Relaxed surfaces of ScSe (Fm-3m)

Miller indices refer to the conventional cell with roughly a = 5.4 Å. A slab's termination, or an adsorbate's site, needn't be the most stable one. Unless it was free, the lattice is the bulk crystal's, which may come from another functional.

A (100) slab (6 Sc and 6 Se atoms), relaxed in r2SCAN+rVV10:
12
Lattice="3.8467 0 0 0 3.8467 0 0 0 28.5002" pbc="T T F"
Se 1.923 1.923 7.12
Sc 0 0 7.639
Sc 1.923 1.923 9.883
Se 0 0 10.258
Se 1.923 1.923 12.788
Sc 0 0 13.006
Sc 1.923 1.923 15.494
Se 0 0 15.712
Se 1.923 1.923 18.242
Sc 0 0 18.618
Sc 1.923 1.923 20.861
Se 0 0 21.38

A (310) slab (30 Sc and 30 Se atoms), relaxed in r2SCAN+rVV10:
60
Lattice="5.4401 0 0 0 17.203 0 0 0 27.8023" pbc="T T F"
Se 2.72 0.204 7.304
Sc 0 0.373 7.762
Se 0 2.903 8.065
Se 0 11.293 8.1
Sc 2.72 11.463 8.532
Sc 2.72 2.632 8.565
Se 2.72 5.314 8.893
Se 2.72 13.966 9.021
Sc 0 13.695 9.338
Sc 0 5.155 9.442
Se 0 7.816 9.794
Sc 2.72 16.509 9.907
Se 0 16.358 10.054
Sc 2.72 7.605 10.231
Sc 0 1.839 10.653
Sc 0 10.38 10.746
Se 2.72 10.272 10.797
Se 2.72 1.755 11.024
Sc 2.72 4.409 11.531
Sc 2.72 12.86 11.614
Se 0 12.898 11.777
Se 0 4.259 11.907
Sc 0 6.944 12.405
Sc 0 15.487 12.592
Se 2.72 15.476 12.572
Se 2.72 6.835 12.736
Sc 2.72 9.507 13.286
Se 0 9.444 13.436
Se 0 0.868 13.466
Sc 2.72 0.871 13.554
Sc 0 12.031 14.248
Se 2.72 12.034 14.336
Se 2.72 3.458 14.367
Sc 0 3.396 14.516
Se 0 6.068 15.066
Se 0 14.63 15.23
Sc 2.72 14.618 15.21
Sc 2.72 5.959 15.397
Se 2.72 8.643 15.896
Se 2.72 0.004 16.025
Sc 0 0.043 16.188
Sc 0 8.493 16.271
Se 0 11.147 16.778
Se 0 2.631 17.005
Sc 2.72 2.522 17.056
Sc 2.72 11.063 17.15
Sc 0 5.297 17.571
Se 2.72 13.748 17.748
Sc 0 13.597 17.895
Se 2.72 5.087 18.008
Sc 2.72 7.747 18.36
Sc 2.72 16.41 18.464
Se 0 16.139 18.781
Se 0 7.588 18.909
Sc 0 10.271 19.237
Sc 0 1.44 19.27
Se 2.72 1.609 19.702
Se 2.72 9.999 19.738
Sc 2.72 12.53 20.04
Se 0 12.698 20.498

A (110) slab (16 Sc and 16 Se atoms), relaxed in r2SCAN+rVV10:
32
Lattice="5.4401 0 0 0 7.6934 0 0 0 30.2869" pbc="T T F"
Se 2.72 0 7.304
Sc 0 0 7.853
Se 0 2.079 9.31
Se 0 5.615 9.31
Sc 2.72 1.648 9.483
Sc 2.72 6.045 9.483
Sc 0 0 11.178
Se 2.72 3.847 11.153
Sc 0 3.847 11.337
Se 2.72 0 11.465
Se 0 1.92 13.214
Sc 2.72 1.999 13.183
Sc 2.72 5.694 13.183
Se 0 5.774 13.214
Sc 0 0 15.117
Se 2.72 0 15.118
Sc 0 3.847 15.17
Se 2.72 3.847 15.169
Sc 2.72 1.848 17.104
Se 0 1.927 17.073
Se 0 5.766 17.073
Sc 2.72 5.846 17.104
Se 2.72 3.847 18.822
Sc 0 0 18.95
Se 2.72 0 19.134
Sc 0 3.847 19.109
Sc 2.72 2.199 20.804
Sc 2.72 5.495 20.804
Se 0 1.768 20.976
Se 0 5.925 20.976
Sc 0 3.847 22.434
Se 2.72 3.847 22.983

A (310) slab (15 Sc and 15 Se atoms), relaxed in r2SCAN+rVV10:
30
Lattice="5.4401 0 0 0 8.6015 0 0 0 26.9421" pbc="T T F"
Se 2.72 0.147 7.253
Sc 0 0.313 7.705
Se 0 2.836 8.068
Sc 2.72 2.563 8.526
Se 2.72 5.239 9.006
Sc 0 5.086 9.416
Sc 2.72 7.828 9.858
Se 0 7.729 9.996
Sc 0 1.762 10.683
Se 2.72 1.708 10.968
Sc 2.72 4.332 11.629
Se 0 4.246 11.864
Sc 0 6.919 12.512
Se 2.72 6.875 12.574
Se 0 0.86 13.471
Sc 2.72 0.86 13.471
Sc 0 3.403 14.43
Se 2.72 3.447 14.368
Se 0 6.076 15.078
Sc 2.72 5.99 15.313
Se 2.72 0.013 15.974
Sc 0 8.56 16.259
Se 0 2.593 16.946
Sc 2.72 2.494 17.085
Sc 0 5.236 17.526
Se 2.72 5.083 17.936
Sc 2.72 7.759 18.416
Se 0 7.486 18.875
Sc 0 1.407 19.237
Se 2.72 1.574 19.689

A (511) slab (30 Sc and 30 Se atoms), relaxed in r2SCAN+rVV10:
60
Lattice="7.6934 0 0 -1.9234 9.9941 0 0 0 30.6041" pbc="T T F"
Sc -0.005 0.559 7.806
Se 5.695 2.086 7.844
Se 1.985 2.089 7.855
Sc -0.017 3.739 8.78
Sc 3.855 3.781 8.767
Se 1.917 5.66 8.78
Se 5.769 5.69 8.805
Sc 0.041 7.275 9.791
Sc 3.797 7.293 9.784
Se 1.918 9.262 9.935
Se 5.769 9.19 9.96
Sc 1.869 1.121 10.483
Sc 5.817 1.127 10.479
Se 3.839 2.933 11.183
Se 0.002 2.964 11.233
Sc 1.904 4.877 11.52
Sc 5.785 4.858 11.521
Se -0.012 6.643 12.282
Se 3.854 6.623 12.268
Sc 1.927 8.506 12.629
Sc 5.762 8.539 12.554
Se 1.922 0.365 13.158
Se 5.769 0.362 13.155
Sc 3.855 2.195 13.716
Sc -0.01 2.2 13.754
Se 1.93 4.058 14.241
Se 5.763 4.081 14.234
Sc 0.025 5.905 14.829
Sc 3.822 5.921 14.834
Se 1.923 7.773 15.302
Se 5.77 7.773 15.302
Sc 0.024 9.625 15.77
Sc 3.822 9.641 15.775
Se 0.007 1.471 16.37
Se 3.84 1.494 16.363
Sc 5.78 3.352 16.85
Sc 1.915 3.357 16.888
Se 0.001 5.191 17.449
Se 3.848 5.187 17.446
Sc 1.92 7.041 17.975
Sc 5.778 7.007 18.051
Se -0.007 8.923 18.336
Se 3.858 8.903 18.323
Sc -0.015 0.695 19.083
Sc 3.866 0.675 19.084
Se 1.931 2.619 19.421
Se 5.768 2.588 19.371
Sc -0.047 4.425 20.125
Sc 3.901 4.432 20.121
Se 5.771 6.356 20.644
Se 1.929 6.285 20.669
Sc 0.05 8.253 20.82
Sc 3.806 8.271 20.814
Sc 1.915 1.771 21.837
Sc 5.787 1.813 21.824
Se 1.93 9.886 21.824
Se 5.771 9.856 21.799
Se 3.785 3.463 22.749
Se 0.075 3.466 22.76
Sc 5.776 4.993 22.798
